Relaxed structures: Fm-3m Cu(100) on Pa-3 CoS2(100)

5 cells of Cu(100) on 1 of CoS2(100), with [031] along [010]; the film is strained by −2.5% and −2.5% in the plane and +3.0% along its normal. The learned potential PET-MAD placed the film on the substrate, for up to three pairs of terminations. DFT then relaxed up to 6 Å on each side of the interface, with the rest of the substrate held and the rest of the film rigid, and the same atoms of each slab alone.

The interface (Co10Cu35S20), relaxed in r2SCAN+rVV10:
65
Lattice="5.5044 0 0 0 5.5044 0 0 0 38.4" pbc="T T F"
S 4.901 2.148 6.731
S 3.356 4.901 6.731
Co 0 0 7.335
Co 2.752 2.752 7.335
S 2.148 0.604 7.938
S 0.604 3.356 7.938
S 4.901 0.604 9.483
S 3.356 3.356 9.483
Co 2.752 0 10.087
Co 0 2.752 10.087
S 2.148 2.148 10.691
S 0.604 4.901 10.691
S 4.901 2.148 12.236
S 3.356 4.901 12.236
Co 0 0 12.839
Co 2.752 2.752 12.839
S 2.148 0.604 13.443
S 0.604 3.356 13.443
S 4.898 0.594 14.995
S 3.361 3.354 14.976
Co 5.497 2.732 15.598
Co 2.759 5.489 15.598
S 2.135 2.144 16.171
S 0.616 4.883 16.195
S 4.858 2.118 17.724
S 3.405 4.859 17.789
Co 0.01 0.015 18.342
Co 2.753 2.765 18.28
S 2.126 0.718 18.892
S 0.694 3.431 19.028
Cu 4.479 4.395 20.722
Cu 1.158 0 20.827
Cu 3.406 1.093 20.756
Cu 0.05 2.18 20.825
Cu 2.314 3.287 20.821
Cu 5.024 0.538 22.593
Cu 3.93 2.746 22.614
Cu 0.637 3.852 22.646
Cu 2.841 4.942 22.613
Cu 1.733 1.642 22.653
Cu 3.39 1.089 24.459
Cu 0.079 2.192 24.461
Cu 2.289 3.295 24.475
Cu 4.484 4.398 24.458
Cu 1.182 5.496 24.466
Cu 5.037 0.542 26.299
Cu 1.734 1.643 26.299
Cu 3.936 2.744 26.299
Cu 0.633 3.844 26.299
Cu 2.835 4.945 26.299
Cu 3.386 1.093 28.111
Cu 0.083 2.194 28.111
Cu 2.285 3.295 28.111
Cu 4.487 4.396 28.111
Cu 1.184 5.497 28.111
Cu 5.036 0.541 29.938
Cu 1.733 1.642 29.938
Cu 3.935 2.743 29.938
Cu 0.632 3.844 29.938
Cu 2.834 4.945 29.938
Cu 3.384 1.092 31.716
Cu 0.081 2.193 31.716
Cu 2.283 3.294 31.716
Cu 4.484 4.395 31.716
Cu 1.182 5.495 31.716

The strained slab of Fm-3m Cu(100) alone (Cu35), relaxed in r2SCAN+rVV10:
35
Lattice="5.5044 0 0 0 5.5044 0 0 0 24" pbc="T T F"
Cu 3.387 1.092 6.537
Cu 0.085 2.192 6.536
Cu 2.286 3.294 6.537
Cu 4.489 4.394 6.537
Cu 1.186 5.495 6.537
Cu 5.039 0.541 8.329
Cu 1.736 1.642 8.329
Cu 3.939 2.743 8.329
Cu 0.636 3.844 8.329
Cu 2.838 4.945 8.329
Cu 3.389 1.092 10.167
Cu 0.086 2.193 10.167
Cu 2.288 3.294 10.167
Cu 4.489 4.395 10.167
Cu 1.187 5.496 10.168
Cu 5.04 0.542 12.003
Cu 1.738 1.642 12.003
Cu 3.939 2.743 12.003
Cu 0.637 3.844 12.003
Cu 2.839 4.945 12.003
Cu 3.389 1.093 13.815
Cu 0.087 2.194 13.815
Cu 2.288 3.295 13.815
Cu 4.49 4.396 13.815
Cu 1.188 5.497 13.815
Cu 5.039 0.541 15.642
Cu 1.736 1.642 15.642
Cu 3.938 2.743 15.642
Cu 0.635 3.844 15.642
Cu 2.837 4.945 15.642
Cu 3.387 1.092 17.42
Cu 0.084 2.192 17.42
Cu 2.286 3.293 17.42
Cu 4.488 4.394 17.42
Cu 1.185 5.495 17.42
